Relaxed surfaces of Ni4SiGa3 (R3)

Miller indices refer to the conventional cell with roughly a = 6.6 Å, c = 8.0 Å. A slab's termination, or an adsorbate's site, needn't be the most stable one. Unless it was free, the lattice is the bulk crystal's, which may come from another functional.

A (3-1-21) slab (15 Ga, 20 Ni and 5 Si atoms), relaxed in r2SCAN with the first 20 atoms held:
40
Lattice="4.5686 0 0 0.2137 10.1495 0 0 0 22.8217" pbc="T T F"
Si 0.773 5.001 5.895
Ni 1.598 0.058 6.014
Ga 3.067 1.931 6.046
Ga 1.858 7.758 5.961
Ga 4.076 9.403 5.97
Ni 0.75 2.74 6.094
Ni 3.024 4.36 6.231
Ni 4.148 6.875 6.385
Si 0.712 1.003 7.798
Ni 1.753 6.207 7.849
Ni 0.853 8.823 8.042
Ga 1.713 3.671 8.09
Ga 3.989 5.31 8.207
Ni 2.948 0.289 8.259
Ni 4.015 2.779 8.387
Ga 3.208 8.014 8.415
Ni 1.663 2.13 9.904
Si 0.914 7.1 9.851
Ni 0.796 4.773 10.069
Ga 1.844 9.771 10.128
Ga 3.909 1.236 10.237
Ni 3.096 6.352 10.282
Ga 3.154 3.919 10.507
Ni 4.181 8.846 10.475
Si 0.873 2.973 11.945
Ni 1.779 8.187 11.937
Ni 0.717 0.683 12.094
Ga 1.796 5.68 12.183
Ga 4.038 7.287 12.296
Ni 3.053 2.264 12.365
Ga 3.235 9.997 12.52
Ni 4.164 4.755 12.565
Ni 1.837 4.024 13.887
Ni 0.858 6.758 14.115
Si 0.915 9.031 14.056
Ni 3.14 8.343 14.299
Ni 4.068 0.754 14.399
Ga 1.764 1.49 14.444
Ga 4.127 3.189 14.421
Ga 3.138 5.962 14.663

A (3-1-21) slab with H added as an adsorbate (30 Ga, 1 H, 40 Ni and 10 Si atoms), relaxed in r2SCAN with the first 40 atoms held:
81
Lattice="9.1371 0 0 0.2137 10.1495 0 0 0 22.8217" pbc="T T F"
Ga 3.124 5.988 5.665
Ga 7.692 5.988 5.665
Ni 4.056 0.784 5.929
Ni 8.625 0.784 5.929
Ga 1.753 1.518 5.895
Ga 6.321 1.518 5.895
Ga 4.113 3.215 5.927
Ga 8.681 3.215 5.927
Ni 3.133 8.373 6.026
Ni 7.701 8.373 6.026
Ni 0.844 6.786 6.207
Ni 5.412 6.786 6.207
Si 0.908 9.06 6.258
Si 5.476 9.06 6.258
Ni 1.819 4.048 6.446
Ni 6.388 4.048 6.446
Ni 4.137 4.787 7.777
Ni 8.706 4.787 7.777
Ga 3.239 10.021 7.812
Ga 7.808 10.021 7.812
Ni 3.028 2.291 7.977
Ni 7.596 2.291 7.977
Ga 4.031 7.322 8.028
Ga 8.6 7.322 8.028
Ga 1.779 5.705 8.139
Ga 6.348 5.705 8.139
Ni 0.723 0.716 8.229
Ni 5.292 0.716 8.229
Si 0.843 3.021 8.415
Si 5.412 3.021 8.415
Ni 1.772 8.212 8.377
Ni 6.34 8.212 8.377
Ga 3.137 3.935 9.851
Ga 7.706 3.935 9.851
Ni 4.196 8.865 9.873
Ni 8.765 8.865 9.873
Ni 3.092 6.369 10.023
Ni 7.661 6.369 10.023
Ga 3.913 1.247 10.079
Ga 8.482 1.247 10.079
Ni 0.798 4.779 10.224
Ni 5.374 4.776 10.232
Ga 1.844 9.787 10.208
Ga 6.42 9.781 10.191
Ni 1.653 2.141 10.447
Ni 6.217 2.144 10.438
Si 0.915 7.108 10.487
Si 5.487 7.104 10.49
Ni 4.008 2.797 11.948
Ni 8.586 2.8 11.923
Ga 3.199 8.05 11.938
Ga 7.769 8.055 11.937
Ni 2.961 0.319 12.087
Ni 7.499 0.319 12.078
Ga 3.996 5.327 12.105
Ga 8.559 5.333 12.11
Ga 1.704 3.711 12.227
Ga 6.272 3.683 12.25
Ni 0.852 8.841 12.289
Ni 5.419 8.852 12.294
Si 0.706 1.022 12.535
Si 5.281 1.018 12.454
Ni 1.761 6.225 12.48
Ni 6.325 6.228 12.502
Ni 4.149 6.862 13.944
Ni 8.701 6.9 13.941
Ni 3.025 4.375 14.086
Ni 7.598 4.372 14.085
Ga 7.68 1.95 14.223
Ni 0.742 2.796 14.23
Ni 1.597 0.059 14.309
Ni 6.107 0.17 14.331
Ga 3.009 1.96 14.266
Ni 5.299 2.675 14.283
Si 0.773 5.043 14.439
Si 5.337 4.97 14.421
Ga 1.837 7.757 14.38
Ga 6.423 7.826 14.368
Ga 4.043 9.366 14.354
Ga 8.623 9.45 14.355
H 5.325 1.273 15.197

A (3-1-21) slab with CH3 added as an adsorbate (1 C, 30 Ga, 3 H, 40 Ni and 10 Si atoms), relaxed in r2SCAN with the first 40 atoms held:
84
Lattice="9.1371 0 0 0.2137 10.1495 0 0 0 22.8217" pbc="T T F"
Si 0.773 5.001 5.895
Si 5.341 5.001 5.895
Ni 1.598 0.058 6.014
Ni 6.167 0.058 6.014
Ga 3.067 1.931 6.046
Ga 7.635 1.931 6.046
Ga 1.858 7.758 5.961
Ga 6.426 7.758 5.961
Ga 4.076 9.403 5.97
Ga 8.645 9.403 5.97
Ni 0.75 2.74 6.094
Ni 5.318 2.74 6.094
Ni 3.024 4.36 6.231
Ni 7.593 4.36 6.231
Ni 4.148 6.875 6.385
Ni 8.717 6.875 6.385
Si 0.712 1.003 7.798
Si 5.28 1.003 7.798
Ni 1.753 6.207 7.849
Ni 6.322 6.207 7.849
Ni 0.853 8.823 8.042
Ni 5.422 8.823 8.042
Ga 1.713 3.671 8.09
Ga 6.282 3.671 8.09
Ga 3.989 5.31 8.207
Ga 8.557 5.31 8.207
Ni 2.948 0.289 8.259
Ni 7.517 0.289 8.259
Ni 4.015 2.779 8.387
Ni 8.583 2.779 8.387
Ga 3.208 8.014 8.415
Ga 7.777 8.014 8.415
Ni 1.663 2.13 9.904
Ni 6.231 2.13 9.904
Si 0.914 7.1 9.851
Si 5.483 7.1 9.851
Ni 0.796 4.773 10.069
Ni 5.365 4.773 10.069
Ga 1.844 9.771 10.128
Ga 6.413 9.771 10.128
Ga 3.916 1.237 10.234
Ga 8.474 1.24 10.234
Ni 7.666 6.348 10.28
Ni 3.103 6.363 10.296
Ga 3.156 3.922 10.505
Ga 7.721 3.915 10.506
Ni 4.178 8.845 10.477
Ni 8.755 8.845 10.481
Si 0.867 2.99 11.93
Si 5.436 2.976 11.942
Ni 6.369 8.168 11.899
Ni 1.789 8.199 11.97
Ni 0.713 0.688 12.092
Ni 5.257 0.672 12.13
Ga 1.796 5.682 12.18
Ga 6.355 5.671 12.182
Ga 4.034 7.311 12.33
Ga 8.615 7.27 12.289
Ni 3.05 2.265 12.356
Ni 7.616 2.264 12.363
Ga 3.223 10.01 12.511
Ga 7.799 9.997 12.512
Ni 4.156 4.752 12.568
Ni 8.727 4.754 12.563
Ni 6.377 4.024 13.897
Ni 1.833 4.054 13.898
Si 0.875 9.012 14.05
Si 5.563 9.032 13.971
Ni 0.851 6.74 14.115
Ni 5.44 6.765 14.107
Ga 1.702 1.601 14.347
Ni 7.731 8.319 14.29
Ni 8.626 0.757 14.391
Ga 6.291 1.492 14.402
Ga 4.108 3.143 14.412
Ga 8.657 3.212 14.424
Ni 3.14 8.421 14.4
Ni 3.988 0.63 14.513
Ga 7.707 5.949 14.676
Ga 3.15 5.985 14.653
C 3.451 9.848 16.114
H 3.153 8.762 16.188
H 2.414 0.225 16.598
H 4.35 9.903 16.733

A (3-1-21) slab with CH3 added as an adsorbate (1 C, 30 Ga, 3 H, 40 Ni and 10 Si atoms), relaxed in r2SCAN with the first 40 atoms held:
84
Lattice="9.1371 0 0 0.2137 10.1495 0 0 0 22.8217" pbc="T T F"
Ga 3.124 5.988 5.665
Ga 7.692 5.988 5.665
Ni 4.056 0.784 5.929
Ni 8.625 0.784 5.929
Ga 1.753 1.518 5.895
Ga 6.321 1.518 5.895
Ga 4.113 3.215 5.927
Ga 8.681 3.215 5.927
Ni 3.133 8.373 6.026
Ni 7.701 8.373 6.026
Ni 0.844 6.786 6.207
Ni 5.412 6.786 6.207
Si 0.908 9.06 6.258
Si 5.476 9.06 6.258
Ni 1.819 4.048 6.446
Ni 6.388 4.048 6.446
Ni 4.137 4.787 7.777
Ni 8.706 4.787 7.777
Ga 3.239 10.021 7.812
Ga 7.808 10.021 7.812
Ni 3.028 2.291 7.977
Ni 7.596 2.291 7.977
Ga 4.031 7.322 8.028
Ga 8.6 7.322 8.028
Ga 1.779 5.705 8.139
Ga 6.348 5.705 8.139
Ni 0.723 0.716 8.229
Ni 5.292 0.716 8.229
Si 0.843 3.021 8.415
Si 5.412 3.021 8.415
Ni 1.772 8.212 8.377
Ni 6.34 8.212 8.377
Ga 3.137 3.935 9.851
Ga 7.706 3.935 9.851
Ni 4.196 8.865 9.873
Ni 8.765 8.865 9.873
Ni 3.092 6.369 10.023
Ni 7.661 6.369 10.023
Ga 3.913 1.247 10.079
Ga 8.482 1.247 10.079
Ni 0.805 4.769 10.237
Ni 5.365 4.781 10.222
Ga 1.85 9.783 10.194
Ga 6.412 9.785 10.201
Ni 1.648 2.144 10.445
Ni 6.222 2.142 10.449
Si 0.918 7.102 10.487
Si 5.486 7.11 10.483
Ni 4.027 2.807 11.909
Ga 7.773 8.048 11.936
Ga 3.2 8.052 11.933
Ni 8.59 2.797 11.962
Ni 2.913 0.32 12.098
Ni 7.527 0.316 12.076
Ga 3.988 5.339 12.109
Ga 8.565 5.336 12.107
Ga 6.278 3.727 12.22
Ga 1.7 3.675 12.269
Ni 5.424 8.843 12.282
Ni 0.857 8.857 12.301
Si 0.705 1.015 12.5
Si 5.281 1.024 12.523
Ni 1.756 6.224 12.49
Ni 6.324 6.236 12.479
Ni 4.123 6.907 13.946
Ni 8.718 6.868 13.95
Ga 3.134 1.951 14.131
Ni 3.033 4.383 14.086
Ni 7.586 4.395 14.084
Ga 7.56 1.973 14.194
Ni 5.315 2.817 14.221
Ni 6.166 0.063 14.305
Ni 0.737 2.675 14.344
Ga 4.054 9.442 14.336
Ga 8.604 9.361 14.328
Ni 1.518 0.202 14.42
Si 0.774 4.985 14.426
Si 5.341 5.058 14.443
Ga 1.843 7.818 14.373
Ga 6.401 7.76 14.38
C 0.915 1.204 16.048
H 0.749 2.317 16.146
H 0.04 0.761 16.522
H 1.794 1.038 16.677

A (3-1-21) slab with CH3 added as an adsorbate (1 C, 30 Ga, 3 H, 40 Ni and 10 Si atoms), relaxed in r2SCAN with the first 40 atoms held:
84
Lattice="9.1371 0 0 0.2137 10.1495 0 0 0 22.8217" pbc="T T F"
Ga 3.124 5.988 5.665
Ga 7.692 5.988 5.665
Ni 4.056 0.784 5.929
Ni 8.625 0.784 5.929
Ga 1.753 1.518 5.895
Ga 6.321 1.518 5.895
Ga 4.113 3.215 5.927
Ga 8.681 3.215 5.927
Ni 3.133 8.373 6.026
Ni 7.701 8.373 6.026
Ni 0.844 6.786 6.207
Ni 5.412 6.786 6.207
Si 0.908 9.06 6.258
Si 5.476 9.06 6.258
Ni 1.819 4.048 6.446
Ni 6.388 4.048 6.446
Ni 4.137 4.787 7.777
Ni 8.706 4.787 7.777
Ga 3.239 10.021 7.812
Ga 7.808 10.021 7.812
Ni 3.028 2.291 7.977
Ni 7.596 2.291 7.977
Ga 4.031 7.322 8.028
Ga 8.6 7.322 8.028
Ga 1.779 5.705 8.139
Ga 6.348 5.705 8.139
Ni 0.723 0.716 8.229
Ni 5.292 0.716 8.229
Si 0.843 3.021 8.415
Si 5.412 3.021 8.415
Ni 1.772 8.212 8.377
Ni 6.34 8.212 8.377
Ga 3.137 3.935 9.851
Ga 7.706 3.935 9.851
Ni 4.196 8.865 9.873
Ni 8.765 8.865 9.873
Ni 3.092 6.369 10.023
Ni 7.661 6.369 10.023
Ga 3.913 1.247 10.079
Ga 8.482 1.247 10.079
Ni 0.8 4.78 10.224
Ga 1.842 9.79 10.201
Ga 6.413 9.791 10.197
Ni 5.373 4.79 10.256
Ni 1.649 2.143 10.439
Ni 6.219 2.149 10.442
Si 0.917 7.106 10.481
Si 5.491 7.106 10.516
Ni 4.01 2.805 11.915
Ni 8.586 2.803 11.928
Ga 3.19 8.071 11.924
Ga 7.766 8.056 11.926
Ni 2.941 0.33 12.074
Ni 7.508 0.325 12.073
Ga 4.008 5.319 12.14
Ga 8.566 5.341 12.106
Ga 1.717 3.704 12.232
Ga 6.276 3.707 12.254
Ni 0.847 8.85 12.291
Ni 5.419 8.85 12.276
Si 0.703 1.031 12.532
Si 5.269 1.035 12.513
Ni 1.765 6.233 12.469
Ni 6.327 6.232 12.585
Ni 4.146 6.9 13.909
Ni 8.718 6.907 13.93
Ni 3.035 4.401 14.096
Ni 7.619 4.374 14.067
Ni 0.753 2.769 14.228
Ni 5.318 2.778 14.215
Ni 1.601 0.098 14.317
Ni 6.158 0.128 14.311
Ga 3.072 1.98 14.284
Ga 7.635 1.978 14.288
Ga 6.446 7.867 14.345
Si 0.786 5.032 14.423
Ga 1.861 7.787 14.357
Ga 4.077 9.448 14.351
Ga 8.651 9.46 14.368
Si 5.358 5.04 14.698
C 5.599 5.428 16.558
H 6.6 5.812 16.762
H 4.859 6.145 16.917
H 5.471 4.494 17.109

A (10-11) slab (6 Ga, 8 Ni and 2 Si atoms), relaxed in r2SCAN with the first 8 atoms held:
16
Lattice="4.5686 0 0 0.0712 4.568 0 0 0 21.7967" pbc="T T F"
Ga 2.927 0.711 5.722
Ni 0.655 1.582 5.936
Si 0.805 3.8 6.479
Ni 3.025 2.955 6.651
Ni 4.054 0.523 7.939
Ga 1.702 1.476 8.061
Ga 3.984 2.876 8.895
Ni 1.734 3.817 8.989
Ga 3.122 0.61 10.329
Ni 0.809 1.551 10.362
Si 0.907 3.748 11.139
Ni 3.133 2.84 11.198
Ni 4.117 0.494 12.513
Ga 1.819 1.418 12.835
Ni 1.893 3.733 13.211
Ga 4.193 2.854 13.45

A (10-11) slab (6 Ga, 8 Ni and 2 Si atoms), relaxed in r2SCAN with the first 8 atoms held:
16
Lattice="4.5686 0 0 0.0712 4.568 0 0 0 21.7967" pbc="T T F"
Ga 4.172 2.842 5.817
Ni 1.871 3.717 6.035
Ga 1.799 1.398 6.463
Ni 4.103 0.481 6.785
Ni 3.092 2.858 8.047
Si 0.914 3.712 8.118
Ga 3.137 0.607 8.989
Ni 0.796 1.535 8.97
Ni 1.72 3.835 10.316
Ga 3.989 2.869 10.439
Ga 1.713 1.503 11.193
Ni 4.017 0.51 11.32
Ni 2.998 2.973 12.653
Si 0.784 3.824 12.808
Ni 0.633 1.598 13.316
Ga 2.904 0.729 13.552

A (10-11) slab with H added as an adsorbate (12 Ga, 1 H, 16 Ni and 4 Si atoms), relaxed in r2SCAN with the first 16 atoms held:
33
Lattice="-4.4973 4.568 0 -4.6398 -4.568 0 0 0 21.7967" pbc="T T F"
Ga -6.21 0.711 5.722
Ga -1.641 0.711 5.722
Ni -3.984 -2.986 5.936
Ni -3.913 1.582 5.936
Si -3.835 -0.768 6.479
Si -3.764 3.8 6.479
Ni -6.183 -1.613 6.651
Ni -6.112 2.955 6.651
Ni -5.083 0.523 7.939
Ni -0.515 0.523 7.939
Ga -7.435 1.476 8.061
Ga -2.867 1.476 8.061
Ga -5.224 -1.692 8.895
Ga -5.153 2.876 8.895
Ni -7.474 -0.751 8.989
Ni -2.906 -0.751 8.989
Ni -3.826 -3.02 10.349
Ga -5.992 0.596 10.323
Ga -1.441 0.602 10.326
Ni -3.75 1.543 10.354
Si -8.295 -0.845 11.146
Ni -6.071 -1.744 11.21
Si -3.691 -0.826 11.179
Ni -5.986 2.831 11.218
Ni -5.074 -4.068 12.484
Ni -5.02 0.49 12.511
Ga -7.312 1.381 12.802
Ga -2.766 1.378 12.854
Ni -7.346 -0.869 13.234
Ni -2.715 -0.899 13.335
Ga -5.021 -1.715 13.463
Ga -4.982 2.862 13.544
H -1.943 -1.263 14.654

A (10-11) slab with H added as an adsorbate (12 Ga, 1 H, 16 Ni and 4 Si atoms), relaxed in r2SCAN with the first 16 atoms held:
33
Lattice="-4.4973 4.568 0 -4.6398 -4.568 0 0 0 21.7967" pbc="T T F"
Ga -5.036 -1.726 5.817
Ga -4.965 2.842 5.817
Ni -7.338 -0.851 6.035
Ni -2.769 -0.851 6.035
Ga -7.338 1.398 6.463
Ga -2.769 1.398 6.463
Ni -5.105 -4.087 6.785
Ni -5.034 0.481 6.785
Ni -6.116 -1.71 8.047
Ni -6.045 2.858 8.047
Si -3.725 -0.856 8.118
Si -3.654 3.712 8.118
Ni -3.844 -3.033 8.97
Ga -6 0.607 8.989
Ga -1.431 0.607 8.989
Ni -3.773 1.535 8.97
Ni -7.494 -0.732 10.3
Ni -2.925 -0.737 10.317
Ga -5.225 -1.701 10.433
Ga -5.162 2.86 10.431
Ga -7.459 1.497 11.234
Ga -2.858 1.49 11.202
Ni -5.128 0.505 11.332
Ni -0.564 0.503 11.329
Ni -6.224 -1.584 12.62
Ni -1.631 -1.59 12.65
Si -3.84 -0.77 12.797
Si -3.783 3.805 12.783
Ni -3.913 1.582 13.329
Ni -4.03 -3.012 13.429
Ga -6.23 0.739 13.565
Ga -1.635 0.744 13.627
H -4.868 -3.416 14.722

A (10-11) slab with H added as an adsorbate (12 Ga, 1 H, 16 Ni and 4 Si atoms), relaxed in r2SCAN with the first 16 atoms held:
33
Lattice="-4.4973 4.568 0 -4.6398 -4.568 0 0 0 21.7967" pbc="T T F"
Ga -5.036 -1.726 5.817
Ga -4.965 2.842 5.817
Ni -7.338 -0.851 6.035
Ni -2.769 -0.851 6.035
Ga -7.338 1.398 6.463
Ga -2.769 1.398 6.463
Ni -5.105 -4.087 6.785
Ni -5.034 0.481 6.785
Ni -6.116 -1.71 8.047
Ni -6.045 2.858 8.047
Si -3.725 -0.856 8.118
Si -3.654 3.712 8.118
Ni -3.844 -3.033 8.97
Ga -6 0.607 8.989
Ga -1.431 0.607 8.989
Ni -3.773 1.535 8.97
Ni -7.495 -0.73 10.316
Ni -2.923 -0.73 10.319
Ga -5.149 2.861 10.435
Ga -5.231 -1.703 10.455
Ga -7.437 1.497 11.194
Ga -2.852 1.517 11.185
Ni -5.135 0.492 11.343
Ni -0.555 0.507 11.315
Ni -6.127 2.962 12.638
Ni -6.255 -1.595 12.716
Si -3.766 -0.684 12.762
Si -3.808 3.858 12.845
Ni -4.051 -2.91 13.334
Ni -3.932 1.605 13.313
Ga -1.675 0.685 13.562
Ga -6.26 0.757 13.562
H -4.981 -1.707 13.856

A (10-11) slab with CH3 added as an adsorbate (1 C, 12 Ga, 3 H, 16 Ni and 4 Si atoms), relaxed in r2SCAN with the first 16 atoms held:
36
Lattice="-4.4973 4.568 0 -4.6398 -4.568 0 0 0 21.7967" pbc="T T F"
Ga -5.036 -1.726 5.817
Ga -4.965 2.842 5.817
Ni -7.338 -0.851 6.035
Ni -2.769 -0.851 6.035
Ga -7.338 1.398 6.463
Ga -2.769 1.398 6.463
Ni -5.105 -4.087 6.785
Ni -5.034 0.481 6.785
Ni -6.116 -1.71 8.047
Ni -6.045 2.858 8.047
Si -3.725 -0.856 8.118
Si -3.654 3.712 8.118
Ni -3.844 -3.033 8.97
Ga -6 0.607 8.989
Ga -1.431 0.607 8.989
Ni -3.773 1.535 8.97
Ni -7.49 -0.734 10.311
Ni -2.919 -0.734 10.316
Ga -5.211 -1.675 10.436
Ga -5.149 2.86 10.435
Ga -7.425 1.485 11.214
Ga -2.862 1.502 11.171
Ni -0.553 0.508 11.295
Ni -5.163 0.523 11.423
Ni -6.219 -1.598 12.617
Ni -1.645 -1.615 12.626
Si -8.393 -0.715 12.787
Si -3.831 -0.745 12.786
Ni -4.044 -2.949 13.284
Ni -3.886 1.639 13.285
Ga -1.663 0.715 13.505
Ga -6.217 0.779 13.778
C -5.948 0.473 15.725
H -5.768 -0.587 15.893
H -5.101 1.051 16.095
H -6.848 0.781 16.257

A (10-11) slab with CH3 added as an adsorbate (1 C, 12 Ga, 3 H, 16 Ni and 4 Si atoms), relaxed in r2SCAN with the first 16 atoms held:
36
Lattice="-4.4973 4.568 0 -4.6398 -4.568 0 0 0 21.7967" pbc="T T F"
Ga -5.036 -1.726 5.817
Ga -4.965 2.842 5.817
Ni -7.338 -0.851 6.035
Ni -2.769 -0.851 6.035
Ga -7.338 1.398 6.463
Ga -2.769 1.398 6.463
Ni -5.105 -4.087 6.785
Ni -5.034 0.481 6.785
Ni -6.116 -1.71 8.047
Ni -6.045 2.858 8.047
Si -3.725 -0.856 8.118
Si -3.654 3.712 8.118
Ni -3.844 -3.033 8.97
Ga -6 0.607 8.989
Ga -1.431 0.607 8.989
Ni -3.773 1.535 8.97
Ni -7.493 -0.739 10.319
Ni -2.927 -0.727 10.307
Ga -5.228 -1.69 10.43
Ga -5.153 2.864 10.42
Ga -7.429 1.487 11.205
Ga -2.897 1.502 11.227
Ni -0.554 0.505 11.303
Ni -5.158 0.519 11.397
Ni -6.2 -1.602 12.631
Ni -1.642 -1.605 12.593
Si -3.827 -0.771 12.746
Si -8.39 -0.749 12.798
Ni -4.02 -2.969 13.3
Ni -3.917 1.587 13.391
Ga -1.645 0.706 13.517
Ga -6.249 0.744 13.706
C -5.239 0.967 15.44
H -4.227 1.426 15.372
H -5.106 -0.004 15.914
H -5.824 1.636 16.071

A (10-11) slab with CH3 added as an adsorbate (1 C, 12 Ga, 3 H, 16 Ni and 4 Si atoms), relaxed in r2SCAN with the first 16 atoms held:
36
Lattice="-4.4973 4.568 0 -4.6398 -4.568 0 0 0 21.7967" pbc="T T F"
Ga -6.21 0.711 5.722
Ga -1.641 0.711 5.722
Ni -3.984 -2.986 5.936
Ni -3.913 1.582 5.936
Si -3.835 -0.768 6.479
Si -3.764 3.8 6.479
Ni -6.183 -1.613 6.651
Ni -6.112 2.955 6.651
Ni -5.083 0.523 7.939
Ni -0.515 0.523 7.939
Ga -7.435 1.476 8.061
Ga -2.867 1.476 8.061
Ga -5.224 -1.692 8.895
Ga -5.153 2.876 8.895
Ni -7.474 -0.751 8.989
Ni -2.906 -0.751 8.989
Ni -3.825 -3.002 10.339
Ga -6.002 0.61 10.32
Ga -1.438 0.6 10.317
Ni -3.749 1.537 10.352
Ni -6.072 -1.736 11.183
Si -8.295 -0.849 11.151
Si -3.672 -0.823 11.195
Ni -5.948 2.837 11.274
Ni -5.074 -4.059 12.459
Ni -5.024 0.499 12.491
Ga -7.324 1.409 12.76
Ga -2.788 1.423 12.831
Ni -7.313 -0.827 13.21
Ni -2.739 -0.849 13.314
Ga -5.04 -1.722 13.42
Ga -4.936 2.902 13.637
H -2.56 -0.867 15.238
C -1.544 -1.324 15.318
H -0.962 -0.613 15.903
H -6.179 2.309 15.859
